Relaxed structures: I4/mcm Ta5Si3(101) on P6/mmm SrAg5(0001)

2 cells of Ta5Si3(101) on 4 of SrAg5(0001), with [010] along [1-100]; the film is strained by +2.1% and −0.7% in the plane and −0.5% along its normal. The learned potential PET-MAD placed the film on the substrate, for up to three pairs of terminations. DFT then relaxed up to 6 Å on each side of the interface, with the rest of the substrate held and the rest of the film rigid, and the same atoms of each slab alone.

The interface (60 Ag, 36 Si, 12 Sr and 60 Ta atoms), relaxed in r2SCAN+rVV10:
168
Lattice="0 9.8673 0 -11.3937 0 0 0 0 38.4" pbc="T T F"
Ag -8.545 1.652 6.588
Ag -2.848 1.652 6.588
Ag -5.699 3.29 6.585
Ag -0.002 3.29 6.585
Ag -5.697 6.586 6.588
Ag 0 6.586 6.588
Ag -8.548 8.224 6.585
Ag -2.851 8.224 6.585
Sr -11.392 0.004 6.824
Sr -5.695 0.004 6.824
Sr -8.544 4.938 6.824
Sr -2.847 4.938 6.824
Ag -9.969 2.467 8.896
Ag -7.122 2.467 8.896
Ag -4.272 2.467 8.896
Ag -1.425 2.467 8.896
Ag -5.7 4.931 8.896
Ag -0.003 4.931 8.896
Ag -9.97 7.4 8.896
Ag -7.121 7.401 8.896
Ag -4.273 7.4 8.896
Ag -1.424 7.401 8.896
Ag -8.548 9.865 8.896
Ag -2.851 9.865 8.896
Sr -5.697 0 11.18
Sr 0 0 11.18
Ag -8.545 1.645 11.18
Ag -2.848 1.645 11.18
Ag -5.697 3.289 11.18
Ag 0 3.289 11.18
Sr -8.545 4.934 11.18
Sr -2.848 4.934 11.18
Ag -5.697 6.578 11.18
Ag 0 6.578 11.18
Ag -8.545 8.223 11.18
Ag -2.848 8.223 11.18
Ag -1.408 2.45 13.382
Ag -0.081 4.938 13.433
Ag -7.102 7.365 13.431
Ag -1.436 7.416 13.425
Ag -8.48 9.857 13.45
Ag -2.877 0.003 13.467
Ag -9.983 2.411 13.472
Ag -7.073 2.473 13.454
Ag -4.274 2.502 13.538
Ag -5.689 4.938 13.494
Ag -9.98 7.439 13.469
Ag -4.306 7.388 13.555
Sr -8.764 4.89 15.181
Sr -11.236 9.843 15.628
Ag -8.37 1.636 15.703
Ag -2.653 1.73 15.679
Ag -0.134 3.312 15.737
Ag -0.1 6.579 15.736
Ag -8.332 8.181 15.727
Ag -2.726 8.209 15.726
Ag -5.85 3.491 15.94
Sr -2.943 4.934 15.868
Sr -5.553 0.021 16.001
Ag -5.997 6.369 15.952
Ag -2.559 0.069 17.848
Ag -9.9 2.455 17.836
Ag -4.13 2.377 17.888
Ag -4.162 7.124 17.851
Ag -9.804 7.31 17.865
Ag -8.56 9.854 17.939
Ag -8.125 5.051 18.05
Ag -7.082 2.405 18.141
Ag -0.04 4.976 18.066
Ag -1.404 7.418 18.113
Ag -1.278 2.503 18.203
Ag -6.892 7.645 18.319
Ta -5.499 4.774 19.049
Ta -11.33 9.641 19.258
Ta -4.183 9.054 19.892
Ta -9.773 4.079 20.133
Si -3.427 3.63 20.189
Ta -5.305 1.813 20.31
Ta -11.045 6.811 20.327
Si -9.139 8.586 20.255
Ta -8.68 1.339 20.449
Si -11.233 2.011 20.423
Ta -2.975 6.184 20.396
Si -5.512 6.928 20.428
Ta -2.369 1.221 20.665
Si -7.325 3.589 20.708
Ta -8.073 6.212 20.727
Si -1.817 8.51 20.88
Ta -1.082 4.157 21.271
Ta -6.758 9.092 21.268
Ta -5.345 4.744 21.948
Ta -11.08 9.674 21.978
Si -4.582 0.302 22.368
Si -10.328 5.267 22.419
Ta -6.616 1.931 22.631
Ta -4.089 7.606 22.603
Si -0.98 1.96 22.728
Ta -9.861 2.659 22.668
Si -6.626 6.915 22.731
Ta -0.941 6.867 22.656
Ta -3.541 2.673 22.876
Ta -9.229 7.619 22.905
Si -8.698 0.326 23.069
Si -3.004 5.247 23.07
Ta -7.911 4.717 23.395
Ta -2.228 9.644 23.5
Ta -0.877 4.106 24.218
Ta -6.567 9.049 24.22
Si -5.765 3.56 24.561
Si -0.064 8.49 24.575
Ta -10.953 1.192 24.829
Ta -5.256 6.125 24.829
Ta -7.831 1.936 24.963
Si -2.134 1.926 24.963
Si -7.83 6.86 24.963
Ta -2.134 6.87 24.963
Ta -4.708 1.192 25.096
Ta -10.405 6.126 25.096
Si -9.898 3.563 25.336
Si -4.201 8.496 25.336
Ta -3.413 4.096 25.74
Ta -9.109 9.03 25.74
Ta -7.73 4.692 26.436
Ta -2.033 9.626 26.436
Si -6.943 0.293 26.845
Si -1.246 5.227 26.845
Ta -0.739 2.663 27.077
Ta -6.436 7.597 27.077
Ta -9.033 1.902 27.213
Si -3.33 1.935 27.195
Ta -3.336 6.835 27.213
Si -9.027 6.869 27.195
Ta -5.895 2.67 27.336
Ta -0.198 7.604 27.336
Si -11.096 0.291 27.607
Si -5.399 5.225 27.607
Ta -10.271 4.666 27.964
Ta -4.574 9.6 27.964
Ta -3.232 4.083 28.697
Ta -8.929 9.017 28.697
Si -8.082 3.526 29.043
Si -2.385 8.46 29.043
Ta -1.932 1.165 29.245
Ta -7.629 6.099 29.245
Si -4.529 1.91 29.438
Si -10.226 6.844 29.438
Ta -10.218 1.929 29.498
Ta -4.521 6.862 29.498
Ta -7.069 1.153 29.564
Ta -1.372 6.087 29.564
Si -0.866 3.529 29.787
Si -6.563 8.462 29.787
Ta -5.758 4.135 30.332
Ta -0.061 9.069 30.332
Ta -10.086 4.603 30.877
Ta -4.389 9.536 30.877
Ta -2.986 2.691 31.344
Ta -8.683 7.624 31.344
Si -9.254 0.332 31.38
Si -3.557 5.266 31.38
Ta -8.123 2.688 31.62
Ta -2.427 7.622 31.62
Si -5.575 1.902 31.714
Si -11.272 6.836 31.714
Ta -0.028 1.994 31.754
Ta -5.725 6.928 31.754
Si -2.004 0.332 31.879
Si -7.7 5.265 31.879

The strained slab of I4/mcm Ta5Si3(101) alone (36 Si and 60 Ta atoms), relaxed in r2SCAN+rVV10:
96
Lattice="0 9.8673 0 -11.3937 0 0 0 0 25.6" pbc="T T F"
Ta -5.488 4.639 6.517
Ta -11.186 9.572 6.517
Ta -9.809 4.12 7.344
Ta -4.113 9.054 7.344
Si -3.325 3.627 7.351
Si -9.023 8.561 7.351
Ta -5.214 1.874 7.545
Si -11.213 2.01 7.475
Ta -10.911 6.808 7.545
Si -5.516 6.944 7.475
Ta -8.667 1.279 7.696
Ta -2.97 6.213 7.696
Ta -2.328 1.258 7.929
Si -7.363 3.558 7.868
Ta -8.025 6.191 7.929
Si -1.667 8.492 7.87
Ta -1.028 4.147 8.504
Ta -6.725 9.081 8.504
Ta -5.344 4.759 9.164
Ta -11.041 9.692 9.164
Si -4.606 0.336 9.636
Si -10.303 5.269 9.636
Ta -6.619 1.941 9.814
Ta -9.829 2.654 9.805
Ta -0.922 6.875 9.814
Ta -4.132 7.588 9.805
Si -0.94 1.972 9.938
Si -6.637 6.905 9.938
Ta -3.507 2.681 10.083
Ta -9.204 7.615 10.083
Si -8.675 0.314 10.279
Si -2.978 5.247 10.279
Ta -7.905 4.704 10.614
Ta -2.208 9.638 10.614
Ta -0.849 4.112 11.435
Ta -6.546 9.045 11.435
Si -5.758 3.551 11.772
Si -0.061 8.485 11.772
Ta -10.934 1.181 12.022
Ta -5.237 6.114 12.022
Ta -7.812 1.925 12.156
Si -2.115 1.915 12.157
Si -7.812 6.849 12.157
Ta -2.115 6.859 12.156
Ta -4.689 1.181 12.289
Ta -10.386 6.115 12.289
Si -9.88 3.552 12.529
Si -4.183 8.485 12.529
Ta -3.394 4.085 12.933
Ta -9.091 9.019 12.933
Ta -7.712 4.681 13.629
Ta -2.015 9.614 13.629
Si -6.925 0.282 14.038
Si -1.228 5.216 14.038
Ta -0.721 2.652 14.27
Ta -6.418 7.586 14.27
Ta -9.015 1.891 14.407
Si -3.312 1.924 14.388
Ta -3.318 6.824 14.407
Si -9.008 6.858 14.388
Ta -5.877 2.659 14.529
Ta -0.18 7.593 14.529
Si -11.078 0.28 14.8
Si -5.381 5.214 14.8
Ta -10.253 4.655 15.157
Ta -4.556 9.588 15.157
Ta -3.214 4.072 15.89
Ta -8.911 9.006 15.89
Si -8.063 3.515 16.236
Si -2.366 8.449 16.236
Ta -1.914 1.154 16.439
Ta -7.611 6.088 16.439
Si -4.511 1.899 16.632
Si -10.208 6.833 16.632
Ta -10.2 1.918 16.691
Ta -4.503 6.851 16.691
Ta -7.05 1.142 16.758
Ta -1.353 6.076 16.758
Si -0.848 3.518 16.981
Si -6.545 8.451 16.981
Ta -5.739 4.124 17.526
Ta -0.042 9.057 17.526
Ta -10.067 4.592 18.07
Ta -4.37 9.525 18.07
Ta -2.968 2.68 18.537
Ta -8.665 7.614 18.537
Si -9.236 0.321 18.573
Si -3.539 5.255 18.573
Ta -8.105 2.677 18.813
Ta -2.408 7.611 18.813
Si -5.557 1.891 18.907
Ta -0.01 1.984 18.948
Si -11.254 6.825 18.907
Ta -5.707 6.917 18.948
Si -1.985 0.321 19.072
Si -7.682 5.254 19.072

The interface (60 Ag, 36 Si, 12 Sr and 60 Ta atoms), relaxed in r2SCAN+rVV10:
168
Lattice="0 9.8673 0 -11.3937 0 0 0 0 38.4" pbc="T T F"
Ag -8.551 0.004 6.512
Ag -2.854 0.004 6.512
Ag -9.975 2.469 6.511
Ag -7.126 2.471 6.511
Ag -4.279 2.469 6.511
Ag -1.429 2.471 6.511
Ag -5.703 4.938 6.512
Ag -0.006 4.938 6.512
Ag -9.974 7.405 6.511
Ag -7.127 7.403 6.511
Ag -4.277 7.405 6.511
Ag -1.43 7.403 6.511
Sr -11.39 0.002 8.646
Sr -5.693 0.002 8.646
Sr -8.542 4.936 8.646
Sr -2.845 4.936 8.646
Ag -8.544 1.65 8.766
Ag -2.848 1.65 8.766
Ag -11.39 3.293 8.766
Ag -5.693 3.293 8.766
Ag -5.696 6.583 8.766
Ag 0.001 6.583 8.766
Ag -8.541 8.226 8.766
Ag -2.845 8.226 8.766
Ag -8.545 0 11.025
Ag -2.848 0 11.025
Ag -9.97 2.467 11.025
Ag -7.121 2.467 11.025
Ag -4.273 2.467 11.025
Ag -1.424 2.467 11.025
Ag -5.697 4.934 11.025
Ag 0 4.934 11.025
Ag -9.97 7.4 11.025
Ag -7.121 7.4 11.025
Ag -4.273 7.4 11.025
Ag -1.424 7.4 11.025
Sr -8.521 4.916 12.893
Sr -2.819 4.957 13.218
Sr -0.027 0.016 13.279
Ag -8.559 1.595 13.318
Ag -2.88 1.665 13.34
Ag -11.384 3.325 13.294
Ag -5.661 3.275 13.313
Ag -11.326 6.587 13.335
Ag -5.699 6.57 13.288
Ag -8.589 8.239 13.344
Ag -2.838 8.246 13.323
Sr -5.701 9.857 13.262
Ag -10.056 2.379 15.534
Ag -7.082 2.383 15.527
Ag -5.619 4.942 15.538
Ag -7.028 7.526 15.535
Ag -2.831 0.027 15.637
Ag -1.407 2.499 15.591
Ag -0.088 4.942 15.599
Ag -4.27 7.414 15.581
Ag -1.4 7.403 15.603
Ag -4.283 2.474 15.681
Ag -10.027 7.524 15.658
Ag -8.534 0.012 15.751
Sr -8.549 4.971 16.638
Sr -2.924 4.99 17.461
Sr -5.74 0.014 17.764
Sr -11.24 0.05 17.836
Ag -2.776 8.185 17.83
Ag -2.697 1.75 17.895
Ag -8.589 2.046 17.879
Ag -5.906 3.371 17.989
Ag -5.891 6.42 17.978
Ag -8.405 7.865 17.96
Ag -11.353 3.441 18.054
Ag -11.229 6.379 18.134
Ta -8.683 4.946 19.892
Ta -2.964 0.022 20.018
Si -4.377 7.736 20.146
Ta -4.132 2.647 20.203
Si -10.037 2.761 20.192
Si -8.031 9.507 20.152
Ta -1.726 7.145 20.349
Ta -9.844 7.615 20.273
Ta -7.393 2.214 20.377
Si -2.317 4.544 20.355
Ta -1.238 2.159 20.605
Ta -6.937 7.088 20.599
Si -6.264 4.511 20.658
Si -0.594 9.414 20.828
Ta -11.271 4.994 21.147
Ta -5.598 0.064 21.225
Ta -9.89 0.676 21.788
Ta -4.223 5.624 21.791
Si -3.46 1.196 22.34
Si -9.108 6.108 22.288
Ta -5.457 2.831 22.511
Ta -8.645 3.547 22.481
Ta -2.954 8.462 22.507
Si -11.164 2.836 22.621
Ta -11.142 7.708 22.555
Si -5.48 7.763 22.634
Ta -2.371 3.549 22.805
Ta -8.065 8.494 22.77
Si -7.548 1.207 22.996
Si -1.855 6.119 22.982
Ta -1.05 0.648 23.346
Ta -6.741 5.584 23.37
Ta -5.406 0.06 24.124
Ta -11.091 4.989 24.104
Si -4.571 4.44 24.441
Si -10.28 9.373 24.456
Ta -9.78 2.054 24.733
Ta -4.093 6.985 24.75
Ta -6.628 2.825 24.845
Si -0.946 2.788 24.86
Si -6.658 7.73 24.857
Ta -0.938 7.747 24.852
Ta -3.543 2.069 24.994
Ta -9.24 7.003 24.994
Si -8.733 4.44 25.234
Si -3.036 9.373 25.234
Ta -7.945 0.04 25.638
Ta -2.248 4.973 25.638
Ta -0.869 0.635 26.334
Ta -6.566 5.569 26.334
Si -5.778 1.171 26.743
Si -0.081 6.104 26.743
Ta -10.968 3.54 26.975
Ta -5.271 8.474 26.975
Ta -7.846 2.796 27.111
Si -2.15 2.806 27.113
Si -7.847 7.74 27.113
Ta -2.149 7.729 27.111
Ta -4.72 3.541 27.245
Ta -10.416 8.475 27.245
Si -9.914 1.173 27.521
Si -4.217 6.106 27.521
Ta -3.408 0.607 27.845
Ta -9.105 5.54 27.845
Ta -7.756 0.022 28.605
Ta -2.059 4.955 28.605
Si -6.933 4.4 28.949
Si -1.236 9.333 28.949
Ta -0.732 2.02 29.142
Ta -6.429 6.953 29.142
Si -3.335 2.767 29.322
Si -9.032 7.701 29.322
Ta -9.02 2.778 29.45
Ta -3.323 7.712 29.45
Ta -5.843 2.034 29.461
Ta -0.146 6.968 29.461
Si -11.062 4.388 29.651
Si -5.365 9.322 29.651
Ta -10.297 0.005 30.209
Ta -4.6 4.939 30.209
Ta -3.185 0.597 30.78
Ta -8.882 5.53 30.78
Ta -1.834 3.51 31.261
Ta -7.531 8.443 31.261
Si -8.278 1.139 31.469
Ta -6.978 3.434 31.523
Si -2.581 6.073 31.469
Ta -1.281 8.367 31.523
Si -4.389 2.815 31.737
Ta -10.349 2.973 31.716
Si -10.086 7.748 31.737
Ta -4.652 7.907 31.716
Si -0.793 1.131 31.775
Si -6.489 6.064 31.775
Ta -5.782 0.684 31.961
Ta -0.085 5.618 31.961

The strained slab of I4/mcm Ta5Si3(101) alone (36 Si and 60 Ta atoms), relaxed in r2SCAN+rVV10:
96
Lattice="0 9.8673 0 -11.3937 0 0 0 0 25.6" pbc="T T F"
Ta -3.018 0.056 6.803
Ta -8.715 4.99 6.802
Si -10.063 2.831 7.001
Si -2.291 4.522 7
Si -4.366 7.764 7.001
Si -7.988 9.456 7
Ta -4.097 2.674 7.07
Ta -9.794 7.607 7.07
Ta -7.501 2.192 7.231
Ta -1.804 7.126 7.231
Si -6.273 4.491 7.436
Si -0.576 9.425 7.436
Ta -1.255 2.165 7.466
Ta -6.952 7.098 7.466
Ta -5.583 0.085 7.992
Ta -11.28 5.019 7.992
Ta -9.896 0.693 8.522
Ta -4.199 5.627 8.522
Si -3.446 1.214 9.136
Si -9.143 6.147 9.136
Ta -5.472 2.823 9.302
Ta -8.641 3.567 9.295
Ta -11.169 7.757 9.302
Ta -2.944 8.5 9.295
Si -11.143 2.843 9.43
Si -5.447 7.777 9.43
Ta -2.357 3.566 9.592
Ta -8.054 8.5 9.592
Si -7.562 1.211 9.816
Si -1.865 6.145 9.816
Ta -1.035 0.669 10.136
Ta -6.732 5.603 10.136
Ta -5.401 0.065 10.926
Ta -11.098 4.999 10.926
Si -4.572 4.445 11.239
Si -10.269 9.379 11.239
Ta -9.783 2.053 11.547
Ta -4.086 6.986 11.547
Ta -6.615 2.829 11.653
Si -0.949 2.793 11.656
Si -6.645 7.727 11.656
Ta -0.918 7.763 11.653
Ta -3.538 2.071 11.792
Ta -9.235 7.005 11.792
Si -8.729 4.442 12.033
Si -3.032 9.375 12.033
Ta -7.94 0.041 12.436
Ta -2.243 4.975 12.436
Ta -0.864 0.637 13.132
Ta -6.561 5.571 13.132
Si -5.774 1.172 13.541
Si -0.077 6.106 13.541
Ta -10.964 3.542 13.774
Ta -5.267 8.476 13.774
Ta -7.841 2.798 13.91
Si -2.145 2.808 13.911
Si -7.842 7.742 13.911
Ta -2.144 7.731 13.91
Ta -4.715 3.543 14.043
Ta -10.412 8.477 14.043
Si -9.909 1.174 14.319
Si -4.213 6.108 14.319
Ta -3.404 0.608 14.643
Ta -9.101 5.542 14.643
Ta -7.752 0.024 15.403
Ta -2.055 4.957 15.403
Si -6.928 4.401 15.747
Si -1.232 9.335 15.747
Ta -0.727 2.022 15.941
Ta -6.424 6.955 15.941
Si -3.331 2.769 16.12
Si -9.027 7.703 16.12
Ta -9.015 2.78 16.248
Ta -3.319 7.714 16.248
Ta -5.839 2.036 16.26
Ta -0.142 6.969 16.26
Si -11.057 4.39 16.45
Si -5.36 9.323 16.45
Ta -10.292 0.007 17.007
Ta -4.595 4.941 17.007
Ta -3.181 0.598 17.578
Ta -8.877 5.532 17.578
Ta -1.829 3.511 18.06
Ta -7.526 8.445 18.06
Si -8.273 1.141 18.267
Ta -6.973 3.436 18.321
Si -2.576 6.074 18.267
Ta -1.276 8.369 18.321
Si -4.385 2.817 18.535
Ta -10.344 2.975 18.515
Si -10.082 7.75 18.535
Ta -4.647 7.909 18.515
Si -0.788 1.132 18.573
Si -6.485 6.066 18.573
Ta -5.778 0.686 18.76
Ta -0.081 5.619 18.76

The interface (60 Ag, 36 Si, 12 Sr and 60 Ta atoms), relaxed in r2SCAN+rVV10:
168
Lattice="0 9.8673 0 -11.3937 0 0 0 0 38.4" pbc="T T F"
Ag -8.545 1.652 6.554
Ag -2.848 1.652 6.554
Ag -5.699 3.29 6.551
Ag -0.002 3.29 6.551
Ag -5.697 6.586 6.554
Ag 0 6.586 6.554
Ag -8.548 8.224 6.551
Ag -2.851 8.224 6.551
Sr -11.392 0.004 6.79
Sr -5.695 0.004 6.79
Sr -8.544 4.938 6.79
Sr -2.847 4.938 6.79
Ag -9.969 2.467 8.862
Ag -7.122 2.467 8.862
Ag -4.272 2.467 8.862
Ag -1.425 2.467 8.862
Ag -5.7 4.931 8.862
Ag -0.003 4.931 8.862
Ag -9.97 7.4 8.862
Ag -7.121 7.401 8.862
Ag -4.273 7.4 8.862
Ag -1.424 7.401 8.862
Ag -8.548 9.865 8.862
Ag -2.851 9.865 8.862
Sr -5.697 0 11.146
Sr 0 0 11.146
Ag -8.545 1.645 11.146
Ag -2.848 1.645 11.146
Ag -5.697 3.289 11.146
Ag 0 3.289 11.146
Sr -8.545 4.934 11.146
Sr -2.848 4.934 11.146
Ag -5.697 6.578 11.146
Ag 0 6.578 11.146
Ag -8.545 8.223 11.146
Ag -2.848 8.223 11.146
Ag -8.534 0.006 13.433
Ag -4.285 2.434 13.385
Ag -9.968 2.468 13.374
Ag -5.682 4.915 13.406
Ag -0.02 4.949 13.407
Ag -9.954 7.408 13.35
Ag -4.263 7.395 13.445
Ag -2.861 9.85 13.404
Ag -1.448 2.449 13.453
Ag -7.111 2.46 13.456
Ag -7.118 7.394 13.474
Ag -1.436 7.416 13.47
Ag -11.315 3.296 15.619
Ag -11.239 6.673 15.638
Ag -3.021 1.497 15.692
Ag -8.636 1.715 15.683
Ag -5.574 3.267 15.7
Ag -5.625 6.491 15.684
Ag -8.69 8.229 15.69
Sr -0.104 0.018 15.841
Sr -2.761 4.972 15.846
Ag -2.949 8.331 15.786
Sr -8.44 4.9 15.863
Sr -5.849 9.826 16
Ag -1.461 2.373 17.733
Ag -11.35 4.995 17.791
Ag -7.188 7.262 17.806
Ag -8.861 0.107 17.923
Ag -7.03 2.349 17.906
Ag -1.408 7.31 17.863
Ag -4.239 2.334 18.043
Ag -10.082 2.562 18.017
Ag -5.429 4.841 18.035
Ag -4.391 7.438 18.014
Ag -9.988 7.459 18.112
Ag -2.76 9.75 18.494
Ta -1.588 4.171 19.878
Ta -7.26 9.076 19.941
Si -0.882 8.689 20.148
Ta -8.427 1.858 20.216
Si -2.933 2.003 20.209
Si -6.655 3.776 20.168
Ta -2.74 6.812 20.204
Si -8.628 6.88 20.216
Ta -0.336 1.408 20.311
Ta -6.038 6.36 20.344
Ta -11.233 6.271 20.54
Ta -5.539 1.356 20.566
Si -4.837 8.637 20.632
Si -10.562 3.698 20.66
Ta -4.189 4.193 21.124
Ta -9.873 9.123 21.126
Ta -8.514 4.799 21.791
Ta -2.799 9.745 21.753
Si -7.744 0.386 22.285
Si -2.048 5.315 22.268
Ta -9.766 2.006 22.487
Ta -1.542 2.74 22.46
Ta -4.063 6.943 22.48
Ta -7.267 7.674 22.483
Si -4.065 2.036 22.58
Si -9.78 6.959 22.582
Ta -6.658 2.751 22.731
Ta -0.97 7.687 22.718
Si -0.462 0.391 22.956
Si -6.158 5.331 22.96
Ta -11.053 4.78 23.319
Ta -5.342 9.715 23.296
Ta -4.007 4.192 24.072
Ta -9.703 9.12 24.063
Si -8.883 3.635 24.406
Si -3.179 8.572 24.402
Ta -2.699 1.251 24.703
Ta -8.394 6.183 24.708
Ta -10.935 2.014 24.807
Si -5.258 1.988 24.808
Si -10.96 6.926 24.811
Ta -5.232 6.954 24.807
Ta -7.846 1.268 24.949
Ta -2.149 6.202 24.949
Si -1.642 3.638 25.189
Si -7.339 8.572 25.189
Ta -6.55 4.172 25.593
Ta -0.854 9.105 25.593
Ta -10.868 4.768 26.289
Ta -5.171 9.701 26.289
Si -10.081 0.369 26.698
Si -4.384 5.303 26.698
Ta -3.877 2.739 26.93
Ta -9.574 7.672 26.93
Si -6.452 2.005 27.068
Ta -0.755 1.995 27.066
Ta -6.452 6.928 27.066
Si -0.755 6.939 27.068
Ta -9.022 2.74 27.2
Ta -3.325 7.674 27.2
Si -2.823 0.371 27.476
Si -8.52 5.305 27.476
Ta -2.014 4.739 27.799
Ta -7.711 9.672 27.799
Ta -6.362 4.154 28.559
Ta -0.665 9.088 28.559
Si -11.236 3.598 28.903
Si -5.539 8.532 28.903
Ta -5.035 1.219 29.097
Ta -10.732 6.152 29.097
Si -7.638 1.966 29.276
Si -1.941 6.9 29.276
Ta -10.146 1.233 29.416
Ta -1.929 1.977 29.404
Ta -4.449 6.166 29.416
Ta -7.626 6.911 29.404
Si -3.97 3.587 29.606
Si -9.667 8.52 29.606
Ta -8.902 4.138 30.164
Ta -3.206 9.071 30.164
Ta -1.791 4.729 30.735
Ta -7.488 9.662 30.735
Ta -6.137 2.708 31.216
Ta -0.44 7.642 31.216
Si -1.187 0.338 31.424
Si -6.884 5.271 31.424
Ta -11.281 2.632 31.478
Ta -5.584 7.566 31.478
Si -5.095 0.329 31.729
Si -8.692 2.013 31.691
Ta -3.257 2.172 31.671
Si -10.792 5.263 31.729
Si -2.995 6.947 31.691
Ta -8.954 7.106 31.671
Ta -4.388 4.816 31.916
Ta -10.085 9.75 31.916
